Relaxed point defects in MgNaGeSe3 (C2/m)

Each is one defect in a periodic cell, named by the atoms that it adds and removes. Nearby atoms may have rearranged, and its site needn't be the most stable one. Unless it was free, the lattice is the bulk crystal's, which may come from another functional.

One Mg vacancy (Ge8Mg7Na8Se24, charge -2), relaxed in r2SCAN+rVV10:
47
Lattice="-5.5403 5.7911 7.5003 -5.5403 -5.7911 7.5003 7.7187 5.7911 7.4828" pbc="T T T"
Ge 0.058 0.013 1.176
Na -1.079 2.004 3.74
Se -3.306 -2.006 5.675
Se 0.059 0.015 5.741
Se -3.355 1.992 5.79
Se -0.059 3.794 5.79
Ge -2.253 -0.046 6.311
Mg -5.538 1.803 7.497
Mg 1.093 1.943 7.488
Mg -2.252 3.847 7.498
Mg 4.439 3.847 7.476
Ge -2.248 0.01 8.68
Ge 1.094 5.802 8.665
Se -1.09 -2.005 9.187
Se -1.056 2.019 9.162
Se -4.427 3.727 9.17
Se 2.242 3.796 9.182
Se -4.358 -3.854 9.296
Se -1.194 5.806 9.263
Se 5.466 5.784 9.252
Se -4.451 0.059 9.413
Na -3.357 -2.02 11.24
Na -3.311 2.037 11.242
Na 3.262 2.005 11.238
Na -6.64 3.773 11.233
Na -0.001 3.777 11.238
Na -0.052 7.828 11.23
Se 1.095 5.856 13.057
Se -8.823 -0.003 13.221
Se -2.164 0.018 13.209
Se 1 1.936 13.179
Se -5.602 2.005 13.295
Se -2.268 3.791 13.285
Se -2.299 7.811 13.315
Se 1.071 9.517 13.299
Ge -4.451 0.009 13.809
Ge -1.106 5.803 13.796
Mg -7.895 2.012 14.978
Mg -1.01 2.009 14.99
Mg -4.449 3.85 14.987
Ge -1.104 5.737 16.165
Se -3.296 2.008 16.68
Se -3.416 5.807 16.736
Se -0.004 7.776 16.686
Se -0.046 3.777 16.795
Na -2.248 3.77 18.742
Ge -3.414 5.804 21.297

One Ge vacancy (Ge7Mg8Na8Se24, charge +2), loosely relaxed in r2SCAN+rVV10:
47
Lattice="-5.5403 5.7911 7.5003 -5.5403 -5.7911 7.5003 7.7187 5.7911 7.4828" pbc="T T T"
Se -0.103 0.003 1.464
Na -1.123 2.148 3.795
Se -0.034 -0.002 5.671
Se -3.422 -2.022 5.79
Se -3.419 2.023 5.79
Se -0.049 3.796 5.796
Ge -2.303 0 6.29
Mg 4.156 3.635 7.32
Mg 1.023 1.93 7.508
Mg -2.186 3.84 7.465
Ge -2.249 0 8.648
Ge 1.09 5.791 8.708
Se -4.352 -3.808 9.206
Se -1.156 -2.021 9.21
Se -1.153 2.018 9.211
Se -4.367 3.802 9.207
Se 2.258 3.795 9.214
Se -4.542 0.004 9.292
Se -1.196 5.787 9.289
Na -0.045 3.749 11.241
Na -0.053 7.835 11.239
Na -3.338 -1.921 11.278
Na -3.331 1.926 11.278
Na 3.216 1.985 11.26
Na -6.667 3.636 11.297
Se -2.412 3.867 13.167
Se 1.08 5.793 13.154
Se -2.414 7.716 13.168
Se -2.167 -0.001 13.282
Se -5.588 1.993 13.297
Se -8.936 -0.002 13.359
Se 0.969 1.99 13.459
Se 0.967 9.591 13.457
Ge -1.2 5.791 13.769
Ge -4.468 -0.002 13.86
Mg -1.385 2.155 14.82
Mg -7.727 1.948 14.958
Mg -4.518 3.859 15.01
Mg 2.139 3.922 14.962
Mg 2.137 7.664 14.958
Ge -1.195 5.785 16.132
Se -0.046 3.765 16.631
Se -0.047 7.805 16.632
Se -3.283 1.996 16.718
Se -3.467 5.788 16.771
Na -2.318 3.802 18.766
Ge -3.473 5.79 21.453

One Ge vacancy (Ge7Mg8Na8Se24, charge -2), relaxed in r2SCAN+rVV10:
47
Lattice="-5.5403 5.7911 7.5003 -5.5403 -5.7911 7.5003 7.7187 5.7911 7.4828" pbc="T T T"
Na -1.052 1.841 3.54
Se -3.338 -1.999 5.72
Se 0.066 -0.001 5.71
Se -3.337 1.998 5.721
Se -0.073 3.774 5.741
Ge -2.239 0 6.281
Mg 4.465 3.877 7.429
Mg 1.089 1.98 7.463
Mg -2.279 3.879 7.492
Ge -2.212 -0.002 8.646
Ge 1.118 5.789 8.652
Se 5.592 5.792 8.919
Se -4.479 -3.923 8.966
Se -4.48 3.923 8.963
Se -1.086 -2.021 9.179
Se -4.497 0.001 9.241
Se -1.09 2.019 9.181
Se 2.259 3.775 9.182
Se -1.132 5.788 9.34
Na -6.595 3.953 11.04
Na -3.443 -2.153 11.078
Na -3.447 2.156 11.076
Na 0.083 3.643 11.348
Na 0.072 7.939 11.346
Na 3.229 1.843 11.38
Se -2.225 0.002 13.09
Se -5.618 2.015 13.241
Se -2.274 3.775 13.244
Se 1.135 5.792 13.181
Se -2.277 7.809 13.246
Se -8.958 -0.002 13.51
Se 1.12 1.868 13.464
Se 1.12 9.711 13.459
Ge -4.477 0 13.772
Ge -1.148 5.792 13.784
Mg -1.077 1.915 14.93
Mg -7.824 1.91 14.994
Mg -4.451 3.809 14.961
Mg 2.177 3.774 14.956
Mg 2.176 7.806 14.955
Ge -1.128 5.789 16.149
Se -3.287 2.015 16.682
Se -0.024 3.794 16.711
Se -3.433 5.789 16.719
Se -0.027 7.786 16.711
Na -2.309 3.935 18.877
Ge -3.362 5.788 22.457

One Ge vacancy (Ge7Mg8Na8Se24, charge -4), loosely relaxed in r2SCAN+rVV10:
47
Lattice="-5.5403 5.7911 7.5003 -5.5403 -5.7911 7.5003 7.7187 5.7911 7.4828" pbc="T T T"
Na -1.012 1.8 3.484
Se -3.32 -2.023 5.692
Se 0.049 0.001 5.705
Se -3.319 2.022 5.691
Se -0.045 3.752 5.743
Ge -2.264 0 6.245
Mg 4.518 3.914 7.436
Mg 1.086 1.966 7.459
Mg -2.338 3.92 7.49
Ge -2.231 -0.002 8.611
Ge 1.129 5.789 8.657
Se -4.386 -3.801 9.094
Se -1.064 -2 9.146
Se -1.065 1.996 9.146
Se -4.388 3.796 9.093
Se 5.372 5.789 9.075
Se -4.513 -0.001 9.19
Se 2.219 3.746 9.182
Se -1.126 5.791 9.339
Na -6.548 3.983 10.986
Na -3.408 -2.085 11.104
Na -3.405 2.085 11.1
Na 0.041 3.697 11.331
Na 0.043 7.887 11.331
Na 3.192 1.805 11.432
Se -2.236 0 13.09
Se -5.584 2.042 13.247
Se 1.157 5.79 13.221
Se 1.031 1.988 13.338
Se -2.297 3.797 13.277
Se -2.299 7.785 13.277
Se 1.025 9.596 13.335
Se -8.74 -0.001 13.351
Ge -4.491 0.001 13.776
Ge -1.122 5.791 13.812
Mg -1.02 1.876 14.937
Mg -7.878 1.87 14.99
Mg 2.18 3.692 14.957
Mg -4.451 3.824 14.962
Mg 2.178 7.892 14.952
Ge -1.105 5.789 16.177
Se -3.319 2.04 16.684
Se -0.042 3.771 16.736
Se -3.417 5.788 16.721
Se -0.044 7.807 16.733
Na -2.355 3.984 18.935
Ge -3.359 5.791 22.459

One Ge vacancy (Ge7Mg8Na8Se24, charge +1, atomic moments summing to 0.6 μB), loosely relaxed in r2SCAN+rVV10:
47
Lattice="-5.5403 5.7911 7.5003 -5.5403 -5.7911 7.5003 7.7187 5.7911 7.4828" pbc="T T T"
Se 0.037 -0.017 1.602
Na -1.066 2.123 3.733
Se -3.398 -2.012 5.732
Se -0.015 -0.001 5.673
Se -3.398 2.015 5.727
Se -0.085 3.796 5.811
Ge -2.294 0.002 6.262
Mg 4.19 3.646 7.332
Mg 1.023 1.935 7.491
Mg -2.253 3.813 7.525
Ge -2.245 -0.001 8.624
Ge 1.065 5.791 8.714
Se -4.404 -3.52 9.141
Se -4.413 3.516 9.136
Se -1.096 -1.986 9.198
Se -1.101 1.988 9.196
Se 2.258 3.8 9.213
Se -4.532 0.004 9.263
Se -1.215 5.788 9.333
Na -6.618 3.66 11.239
Na -0.046 3.716 11.244
Na -0.047 7.859 11.243
Na -3.351 -1.922 11.251
Na -3.353 1.926 11.252
Na 3.215 1.942 11.284
Se 1.072 5.787 13.131
Se -2.401 3.849 13.162
Se -2.4 7.737 13.162
Se -2.2 0.002 13.282
Se -5.627 1.995 13.316
Se -8.94 0 13.427
Se 0.975 1.947 13.48
Se 0.974 9.629 13.473
Ge -1.209 5.792 13.758
Ge -4.504 0 13.862
Mg -1.354 2.145 14.832
Mg 2.131 3.922 14.919
Mg 2.127 7.654 14.909
Mg -7.797 1.98 15.033
Mg -4.518 3.857 14.993
Ge -1.216 5.788 16.121
Se -0.066 3.79 16.63
Se -0.064 7.786 16.628
Se -3.282 1.993 16.715
Se -3.481 5.792 16.75
Na -2.325 3.856 18.784
Ge -3.448 5.787 21.662

One Ge vacancy (Ge7Mg8Na8Se24, charge -1, atomic moments summing to 0.6 μB), relaxed in r2SCAN+rVV10:
47
Lattice="-5.5403 5.7911 7.5003 -5.5403 -5.7911 7.5003 7.7187 5.7911 7.4828" pbc="T T T"
Na -1.071 1.844 3.56
Se -3.36 -1.993 5.732
Se 0.07 -0.001 5.709
Se -3.354 1.994 5.725
Se -0.075 3.789 5.732
Ge -2.236 0.001 6.289
Mg 4.443 3.863 7.434
Mg 1.083 1.983 7.459
Mg -2.267 3.87 7.468
Ge -2.214 -0.004 8.654
Ge 1.11 5.785 8.653
Se -4.514 -3.929 8.941
Se 5.608 5.765 8.914
Se -4.524 3.93 8.961
Se -1.095 -2.025 9.186
Se -1.117 2.03 9.185
Se 2.247 3.77 9.183
Se -4.504 -0.008 9.254
Se -1.157 5.78 9.321
Na -3.439 -2.151 11.084
Na -3.447 2.137 11.097
Na -6.626 3.933 11.085
Na 3.259 1.86 11.337
Na 0.096 3.654 11.33
Na 0.073 7.94 11.339
Se -2.203 0.008 13.106
Se -5.61 2.02 13.238
Se -2.238 3.758 13.242
Se 1.144 5.8 13.171
Se -2.268 7.813 13.237
Se -8.971 0.025 13.511
Se 1.168 1.856 13.469
Se 1.148 9.717 13.484
Ge -4.471 0.008 13.774
Ge -1.146 5.795 13.773
Mg -7.806 1.926 14.991
Mg -1.096 1.917 14.961
Mg -4.445 3.805 14.965
Mg 2.168 3.853 14.958
Mg 2.186 7.733 14.951
Ge -1.129 5.788 16.138
Se -3.288 2.003 16.693
Se -0.01 3.796 16.701
Se -3.435 5.79 16.716
Se -0.005 7.781 16.695
Na -2.299 3.945 18.861
Ge -3.361 5.784 22.461

One Ge vacancy (Ge7Mg8Na8Se24, charge -3, atomic moments summing to 0.6 μB), relaxed in r2SCAN+rVV10:
47
Lattice="-5.5403 5.7911 7.5003 -5.5403 -5.7911 7.5003 7.7187 5.7911 7.4828" pbc="T T T"
Na -1.041 1.826 3.519
Se -3.329 -2.009 5.707
Se 0.056 0.001 5.71
Se -3.329 2.009 5.705
Se -0.061 3.761 5.746
Ge -2.251 0.001 6.267
Mg 4.491 3.899 7.431
Mg 1.089 1.972 7.463
Mg -2.311 3.898 7.494
Ge -2.219 -0.002 8.632
Ge 1.123 5.789 8.654
Se -4.439 -3.861 9.028
Se -4.441 3.857 9.027
Se 5.491 5.791 8.992
Se -1.076 -2.012 9.163
Se -4.501 -0.003 9.223
Se -1.075 2.009 9.165
Se 2.241 3.761 9.178
Se -1.128 5.789 9.344
Na -6.581 3.964 11.021
Na -3.424 -2.136 11.085
Na -3.422 2.129 11.084
Na 0.064 3.664 11.343
Na 0.058 7.923 11.341
Na 3.218 1.827 11.399
Se -2.234 0 13.083
Se -5.602 2.028 13.247
Se 1.142 5.793 13.202
Se -2.285 3.782 13.263
Se -2.286 7.801 13.265
Se -8.855 -0.001 13.436
Se 1.08 1.933 13.397
Se 1.077 9.648 13.397
Ge -4.485 0 13.773
Ge -1.138 5.791 13.796
Mg -1.049 1.892 14.931
Mg -7.852 1.89 14.994
Mg 2.178 3.736 14.955
Mg -4.451 3.818 14.963
Mg 2.178 7.844 14.953
Ge -1.115 5.789 16.161
Se -3.301 2.028 16.679
Se -0.034 3.782 16.721
Se -3.423 5.789 16.717
Se -0.034 7.797 16.719
Na -2.326 3.961 18.9
Ge -3.363 5.789 22.456

One Se vacancy (Ge8Mg8Na8Se23, charge +2), relaxed in r2SCAN+rVV10:
47
Lattice="-5.5403 5.7911 7.5003 -5.5403 -5.7911 7.5003 7.7187 5.7911 7.4828" pbc="T T T"
Na -1.297 2.004 3.828
Se 0.023 -0.007 5.697
Se -0.05 3.783 5.742
Se -3.418 1.988 5.841
Se -3.388 -2.055 5.867
Ge -2.249 -0.016 6.334
Mg 1.056 1.922 7.476
Mg -2.176 3.818 7.488
Mg 4.264 3.783 7.493
Mg -5.51 1.884 7.589
Ge -5.83 5.299 8.512
Ge -2.221 -0.033 8.682
Ge 1.078 5.808 8.661
Se -1.14 -2.079 9.188
Se -1.1 1.977 9.217
Se 2.144 3.766 9.198
Se -1.237 5.83 9.212
Se -4.513 -0.118 9.294
Se -4.332 3.762 9.295
Se 5.355 5.749 9.359
Na -3.322 -2.022 11.224
Na 3.305 2.079 11.18
Na -0.067 3.83 11.207
Na -3.239 1.9 11.257
Na -6.682 3.715 11.318
Na -0.012 7.933 11.281
Se 1.111 5.94 13.126
Se -2.126 -0.05 13.229
Se -8.726 0.03 13.228
Se -5.424 2.033 13.21
Se 1.031 2.104 13.32
Se -2.265 3.794 13.25
Se -2.319 7.782 13.26
Se 1.108 9.718 13.476
Ge -4.421 -0.03 13.803
Ge -1.164 5.801 13.793
Mg -7.47 1.96 14.798
Mg 2.084 4.144 14.783
Mg -1.195 1.953 14.968
Mg -4.397 3.864 15.014
Ge -1.094 5.772 16.153
Se 0.075 3.744 16.635
Se -3.298 1.998 16.719
Se 0.007 7.799 16.681
Se -3.379 5.774 16.79
Na -2.236 3.794 18.757
Ge -3.25 6.013 21.292

One Se vacancy (Ge8Mg8Na8Se23, charge -2), loosely relaxed in r2SCAN+rVV10:
47
Lattice="-5.5403 5.7911 7.5003 -5.5403 -5.7911 7.5003 7.7187 5.7911 7.4828" pbc="T T T"
Ge 0.03 -0.001 1.153
Na -1.106 1.926 3.784
Se -0.005 3.814 5.66
Se -3.388 -1.843 5.78
Se 0.062 0 5.835
Se -3.385 1.845 5.782
Ge -2.142 0 6.768
Mg -2.3 3.73 7.161
Mg -5.496 -1.897 7.539
Mg -5.493 1.898 7.542
Mg 1.054 2.068 7.531
Mg 4.373 3.866 7.461
Se -1.08 2.54 9.031
Ge 0.758 5.789 8.996
Se 2.32 3.863 9.118
Se -4.347 -3.819 9.158
Se -4.57 -0.004 9.192
Ge -1.983 0.005 9.245
Se -4.344 3.821 9.157
Se 5.481 5.788 9.244
Na -3.316 -1.957 11.172
Na -3.321 1.961 11.176
Na 3.264 2.117 11.169
Na 0.073 3.792 11.219
Na 0.078 7.791 11.218
Na -6.647 3.862 11.288
Se -8.793 0.004 13.151
Se -5.546 1.977 13.17
Se -2.275 3.771 13.243
Se 1.093 5.792 13.198
Se -2.274 7.811 13.238
Se -2.263 0 13.306
Se 1.063 2.024 13.264
Se 1.063 9.557 13.265
Ge -1.193 5.791 13.801
Ge -4.55 -0.003 14.064
Mg -7.845 2.068 14.668
Mg -1.165 1.923 14.961
Mg -4.486 3.724 15.04
Ge -1.165 5.79 16.168
Se -6.623 3.257 16.538
Se -3.216 1.922 16.621
Se -0.025 3.769 16.678
Se -0.024 7.812 16.678
Se -3.447 5.788 16.807
Na -2.275 3.672 18.673
Ge -3.372 5.791 21.281

One Se vacancy (Ge8Mg8Na8Se23, charge -4), relaxed in r2SCAN+rVV10:
47
Lattice="-5.5403 5.7911 7.5003 -5.5403 -5.7911 7.5003 7.7187 5.7911 7.4828" pbc="T T T"
Ge 0.044 -0.003 0.641
Na -1.059 1.87 3.713
Se 0.113 3.707 5.652
Se -3.369 -1.863 5.806
Se -3.368 1.874 5.805
Se 0.021 0.005 5.85
Ge -2.179 0.005 6.77
Mg -2.282 3.744 7.259
Mg -5.536 -1.944 7.547
Mg -5.536 1.939 7.549
Mg 4.364 3.886 7.48
Mg 1.086 2.058 7.568
Ge 0.712 5.786 8.967
Se -4.41 -3.859 9.08
Se -1.051 2.519 9.091
Se -4.409 3.857 9.083
Se 5.557 5.791 9.11
Se -4.62 -0.007 9.2
Se 2.312 3.877 9.151
Ge -2.037 0.005 9.251
Na -3.293 -2.028 11.142
Na -3.301 2.023 11.149
Na -6.602 3.928 11.219
Na 3.221 2.088 11.261
Na 0.097 3.829 11.267
Na 0.096 7.749 11.267
Se -5.428 2.089 13.162
Se 1.13 5.789 13.247
Se -2.284 0 13.314
Se -2.325 3.825 13.282
Se -2.328 7.757 13.278
Se -8.324 0.01 13.41
Se 0.893 2.182 13.382
Se 0.882 9.391 13.388
Ge -1.157 5.792 13.846
Ge -4.595 0 14.009
Mg -7.827 2.061 14.767
Mg -1.173 1.903 14.977
Mg -4.45 3.734 15.074
Ge -1.173 5.792 16.218
Se -6.591 3.283 16.598
Se -3.226 1.904 16.652
Se -3.489 5.789 16.749
Se -0.092 3.77 16.781
Se -0.09 7.81 16.788
Na -2.323 3.698 18.752
Ge -3.344 5.783 20.64

One Se vacancy (Ge8Mg8Na8Se23, charge +1, atomic moments summing to 0.6 μB), relaxed in r2SCAN+rVV10:
47
Lattice="-5.5403 5.7911 7.5003 -5.5403 -5.7911 7.5003 7.7187 5.7911 7.4828" pbc="T T T"
Ge 0.036 0.047 1.413
Na -1.321 1.967 3.81
Se 0.013 -0.027 5.698
Se -0.054 3.761 5.749
Se -3.399 -2.064 5.847
Se -3.422 1.982 5.828
Ge -2.266 -0.026 6.326
Mg 1.078 1.93 7.476
Mg -5.565 1.984 7.543
Mg -2.222 3.816 7.515
Mg 4.394 3.835 7.476
Ge 1.09 5.797 8.646
Ge -2.227 -0.042 8.676
Se -1.176 -2.116 9.167
Se -1.074 1.954 9.203
Se -4.382 3.778 9.248
Se 2.2 3.782 9.192
Se -1.223 5.81 9.22
Se -4.52 -0.082 9.271
Se 5.402 5.753 9.307
Na -3.371 -2.057 11.194
Na -3.281 1.99 11.207
Na 3.262 1.997 11.229
Na -6.676 3.745 11.241
Na -0.042 3.774 11.227
Na -0.008 7.928 11.266
Se 1.103 5.911 13.105
Se -2.145 -0.044 13.184
Se -5.464 2.013 13.191
Se -8.781 -0.012 13.268
Se 1.055 2.036 13.34
Se -2.26 3.775 13.266
Se -2.302 7.8 13.272
Se 1.098 9.681 13.381
Ge -4.429 -0.04 13.782
Ge -1.17 5.796 13.78
Mg -7.522 1.907 14.772
Mg 2.07 4.111 14.768
Mg -1.144 1.908 14.986
Mg -4.416 3.836 14.99
Ge -1.097 5.763 16.142
Se 0.076 3.742 16.637
Se -3.314 2.006 16.689
Se -0.01 7.785 16.69
Se -3.389 5.762 16.765
Na -2.271 3.802 18.764
Ge -3.304 5.89 21.478

One interstitial Mg atom (Ge8Mg9Na8Se24, charge +2), relaxed in r2SCAN+rVV10:
49
Lattice="-5.5403 5.7911 7.5003 -5.5403 -5.7911 7.5003 7.7187 5.7911 7.4828" pbc="T T T"
Ge 0.022 0.029 1.099
Na -1.093 1.984 3.738
Se 0.061 0.027 5.776
Se -0.071 3.775 5.789
Se -3.343 -1.981 5.863
Se -3.342 2.038 5.857
Ge -2.218 0.029 6.374
Mg -5.513 -1.83 7.517
Mg -5.52 1.899 7.501
Mg 1.123 1.985 7.483
Mg 4.395 3.862 7.475
Mg -2.217 3.959 7.465
Ge 1.13 5.82 8.612
Ge -2.273 0.028 8.731
Se -4.391 -3.755 9.119
Se -4.393 3.812 9.116
Se 2.224 3.811 9.174
Se -1.17 5.821 9.22
Se 5.462 5.82 9.185
Se -1.017 -1.868 9.419
Se -4.529 0.029 9.361
Se -1.018 1.924 9.414
Mg 0.005 0.025 11.224
Na 3.41 2.157 11.207
Na -6.624 3.856 11.237
Na -0.019 3.975 11.229
Na 0 7.661 11.234
Na -3.429 -2.091 11.253
Na -3.426 2.144 11.25
Se 1.003 1.916 13.035
Se 1.005 9.712 13.04
Se -8.743 0.029 13.112
Se -2.18 0.028 13.181
Se 1.158 5.814 13.24
Se -5.608 2.07 13.294
Se -2.243 3.814 13.282
Se -2.241 7.827 13.283
Ge -4.511 0.025 13.752
Ge -1.144 5.82 13.849
Mg -7.756 1.893 14.97
Mg -1.142 1.984 14.969
Mg -4.413 3.86 14.987
Ge -1.044 5.817 16.21
Se -3.311 2.034 16.678
Se 0.054 3.773 16.668
Se 0.053 7.861 16.668
Se -3.378 5.819 16.777
Na -2.126 3.7 18.706
Ge -3.28 5.817 21.226

One interstitial Ge atom (Ge9Mg8Na8Se24, charge +2), relaxed in r2SCAN+rVV10:
49
Lattice="-5.5403 5.7911 7.5003 -5.5403 -5.7911 7.5003 7.7187 5.7911 7.4828" pbc="T T T"
Ge -0.001 0.105 1.136
Na -1.108 2.085 3.725
Se 0.06 0.085 5.717
Se -3.381 -1.881 5.757
Se -3.365 2.101 5.798
Se 3.262 2.133 5.788
Se -0.071 3.831 5.837
Ge -2.224 0.102 6.298
Mg 4.51 3.918 7.42
Mg 1.102 2.008 7.497
Mg -5.47 2.055 7.5
Mg -2.238 3.947 7.497
Ge -2.287 0.051 8.652
Ge 1.106 5.919 8.707
Se -4.398 -3.691 9.146
Se -1.111 -1.923 9.238
Se -1.111 2.045 9.248
Se -4.387 3.91 9.179
Se 5.428 5.873 9.199
Se -4.556 0.083 9.256
Se 2.137 3.874 9.362
Se -1.162 5.8 9.411
Na -3.445 -1.972 11.247
Na -0.03 0.057 11.21
Na -3.458 2.105 11.226
Na 3.472 2.073 11.204
Na -6.639 3.884 11.229
Ge 0.067 3.922 11.156
Na -0.046 7.861 11.233
Se 1.094 5.803 13.04
Se -8.736 0.086 13.195
Se 1.063 2.063 13.155
Se -2.278 3.856 13.203
Se 1.092 9.671 13.17
Se -2.221 0.073 13.262
Se -5.626 2.083 13.319
Ge -1.184 5.875 13.741
Ge -4.526 0.063 13.848
Mg -7.831 2.07 14.934
Mg 2.189 3.947 14.935
Mg -1.168 2.044 14.96
Mg -4.467 3.924 14.97
Ge -1.05 5.863 16.097
Se 0.039 3.841 16.618
Se 0.05 7.891 16.615
Se -3.322 2.137 16.698
Se -3.349 5.878 16.715
Na -2.125 3.827 18.693
Ge -3.291 5.869 21.265

One interstitial Ge atom (Ge9Mg8Na8Se24, charge +4), relaxed in r2SCAN+rVV10:
49
Lattice="-5.5403 5.7911 7.5003 -5.5403 -5.7911 7.5003 7.7187 5.7911 7.4828" pbc="T T T"
Ge -0.146 0.005 1.279
Na -1.301 2.228 3.73
Se 0.019 -0.001 5.595
Se -3.457 -2.054 5.732
Se -3.456 2.06 5.733
Se -0.058 3.791 5.758
Ge -2.343 0.003 6.127
Mg -2.226 3.801 7.432
Mg 0.985 1.986 7.455
Mg 4.421 4.04 7.618
Ge -2.231 -0.001 8.504
Ge 1.132 5.795 8.764
Se -1.183 -2.006 9.132
Se -4.547 0.002 9.086
Se -1.176 2.001 9.132
Se 2.229 3.73 9.149
Se -1.244 5.795 9.277
Se 5.351 5.79 9.469
Se -4.331 -3.992 9.603
Se -4.337 3.994 9.589
Na -3.396 -1.717 11.201
Na -3.391 1.727 11.196
Na 3.248 1.912 11.183
Na -6.837 3.565 11.234
Na 0.075 3.568 11.151
Ge -3.346 5.793 11.169
Na 0.074 8.028 11.153
Se -2.425 3.996 12.773
Se -2.427 7.588 12.773
Se 1.142 5.8 12.896
Se -8.849 0.001 13.312
Se -2.226 0.002 13.304
Se -5.588 2.01 13.262
Se 0.972 1.983 13.372
Se 0.975 9.606 13.372
Ge -1.08 5.794 13.601
Ge -4.543 0.003 13.885
Mg 2.074 4.045 14.745
Mg 2.078 7.55 14.753
Mg -7.767 1.993 14.925
Mg -4.554 3.808 14.967
Mg -1.12 1.752 15.116
Ge -1.187 5.792 15.968
Se -0.02 3.812 16.489
Se -0.023 7.771 16.495
Se -3.459 5.796 16.57
Se -3.306 2.065 16.657
Na -2.287 3.89 18.688
Ge -3.402 5.796 21.396

One interstitial Ge atom (Ge9Mg8Na8Se24, charge -2), loosely relaxed in r2SCAN+rVV10:
49
Lattice="-5.5403 5.7911 7.5003 -5.5403 -5.7911 7.5003 7.7187 5.7911 7.4828" pbc="T T T"
Ge 0.029 0.003 1.084
Na -1.079 1.97 3.734
Se 0.086 0.018 5.749
Se -3.396 1.848 5.71
Se 0.012 3.811 5.667
Se -3.342 -1.935 5.763
Se 3.202 2.188 6.073
Ge -2.14 -0.018 6.602
Mg -2.366 3.805 7.036
Mg -5.515 1.836 7.523
Mg 1.05 2.056 7.6
Mg 4.508 3.852 7.6
Ge 1.13 5.761 8.792
Ge -1.302 5.519 8.931
Ge -1.936 0.014 9.041
Se -4.45 -3.75 9.052
Se -1.145 2.679 9.051
Se -4.429 3.773 9.086
Se -4.427 -0.053 9.236
Se 2.396 3.826 9.256
Se 5.494 5.804 9.251
Se -2.106 6.101 11.035
Na -3.197 -2.219 11.2
Na -3.282 2.034 11.182
Na 3.318 2.01 11.173
Na 0.134 7.845 11.163
Na -6.624 3.821 11.253
Na 0.066 3.865 11.29
Se -8.88 0 12.997
Se -2.118 -0.018 13.22
Se -5.532 1.949 13.19
Se 1.034 2.02 13.218
Se 1.116 5.807 13.216
Se 1.043 9.525 13.251
Se -2.288 3.612 13.43
Ge -1.279 5.802 13.535
Ge -4.393 -0.017 13.885
Mg -7.836 1.905 14.722
Mg 2.188 3.923 14.944
Mg -1.075 1.924 15.037
Mg -4.467 3.786 14.993
Ge -1.171 5.784 15.97
Se -6.641 3.407 16.494
Se -3.205 1.97 16.694
Se 0.019 3.827 16.67
Se 0.053 7.714 16.697
Se -3.46 5.783 16.759
Na -2.225 3.766 18.654
Ge -3.422 5.781 21.207

One interstitial Ge atom (Ge9Mg8Na8Se24, charge -4), loosely relaxed in r2SCAN+rVV10:
49
Lattice="-5.5403 5.7911 7.5003 -5.5403 -5.7911 7.5003 7.7187 5.7911 7.4828" pbc="T T T"
Ge 0.173 0.003 1.602
Na -0.904 2.155 3.6
Ge -2.618 0.157 4.946
Se -3.432 -1.926 6.005
Se -0.083 3.105 6.047
Ge -0.306 0.268 6.126
Se -3.57 2.055 6.11
Mg 4.36 3.971 7.464
Mg -2.132 3.696 7.673
Mg 1.094 1.913 8.02
Ge -2.306 0.024 8.231
Ge 0.997 5.802 8.394
Se -4.355 -3.571 9.089
Se -4.387 3.585 9.107
Se 5.463 5.807 9.131
Se -4.64 0.003 9.307
Se 2.249 3.926 9.275
Se -1.217 5.791 9.306
Se -1.109 -1.935 9.395
Se -1.109 1.947 9.489
Na -3.299 -1.924 11.28
Na -3.368 1.99 11.291
Na -6.599 3.672 11.28
Na -0.064 3.818 11.294
Na -0.048 7.807 11.258
Na 3.303 2.095 11.48
Se -4.592 5.694 11.605
Se -8.715 0.017 13.337
Se -2.282 0.041 13.29
Se 1.056 5.803 13.271
Ge -4.81 -0.024 13.44
Se 1.038 1.971 13.378
Se -2.282 7.838 13.431
Se 0.993 9.661 13.367
Se -5.571 2.414 13.526
Se -2.305 3.797 13.45
Ge -1.211 5.817 13.93
Mg -1.174 1.88 14.98
Mg 2.119 3.922 15
Mg -7.668 2.075 15.124
Mg 2.026 7.691 15.051
Mg -4.496 3.934 15.354
Ge -1.119 5.806 16.302
Se -3.323 1.926 16.729
Se -0.08 3.74 16.761
Se -0.091 7.876 16.78
Se -3.347 5.785 17.077
Na -2.226 3.71 18.963
Ge -3.286 5.796 21.619

One interstitial Ge atom (Ge9Mg8Na8Se24, charge +3, atomic moments summing to 0.7 μB), loosely relaxed in r2SCAN+rVV10:
49
Lattice="-5.5403 5.7911 7.5003 -5.5403 -5.7911 7.5003 7.7187 5.7911 7.4828" pbc="T T T"
Ge -0.023 0.123 1.127
Na -1.107 2.114 3.723
Se -3.381 -1.837 5.742
Se 0.085 0.084 5.739
Se -3.35 2.11 5.816
Se 3.255 2.161 5.768
Se -0.071 3.827 5.893
Ge -2.198 0.122 6.316
Mg 4.574 3.926 7.361
Mg 1.122 2.013 7.513
Mg -5.414 2.105 7.541
Mg -2.236 3.953 7.524
Ge -2.305 0.051 8.685
Ge 1.13 5.918 8.773
Se -4.412 -3.678 9.129
Se -4.585 0.073 9.232
Se -4.377 3.957 9.208
Se 5.407 5.869 9.184
Se -1.141 -1.929 9.255
Se -1.115 2.043 9.298
Se 2.076 3.844 9.466
Se -1.134 5.743 9.508
Na -0.017 0.018 11.213
Na 3.551 2.047 11.216
Na -3.558 2.062 11.218
Na -6.64 3.896 11.227
Ge -0.003 3.883 11.185
Na -0.047 7.883 11.227
Na -3.49 -1.966 11.25
Se 1.055 5.738 12.923
Se 1.06 2.053 13.124
Se -2.202 3.836 13.075
Se -8.711 0.083 13.217
Se 1.135 9.652 13.153
Se -2.235 0.088 13.264
Se -5.632 2.071 13.359
Ge -1.199 5.897 13.686
Ge -4.524 0.055 13.903
Mg -1.171 2.031 14.949
Mg -7.875 2.106 14.911
Mg 2.186 3.949 14.899
Mg -4.53 3.919 15.002
Ge -1.045 5.858 16.048
Se 0.041 3.838 16.562
Se 0.055 7.889 16.57
Se -3.313 2.162 16.703
Se -3.335 5.88 16.693
Na -2.073 3.839 18.687
Ge -3.274 5.865 21.246
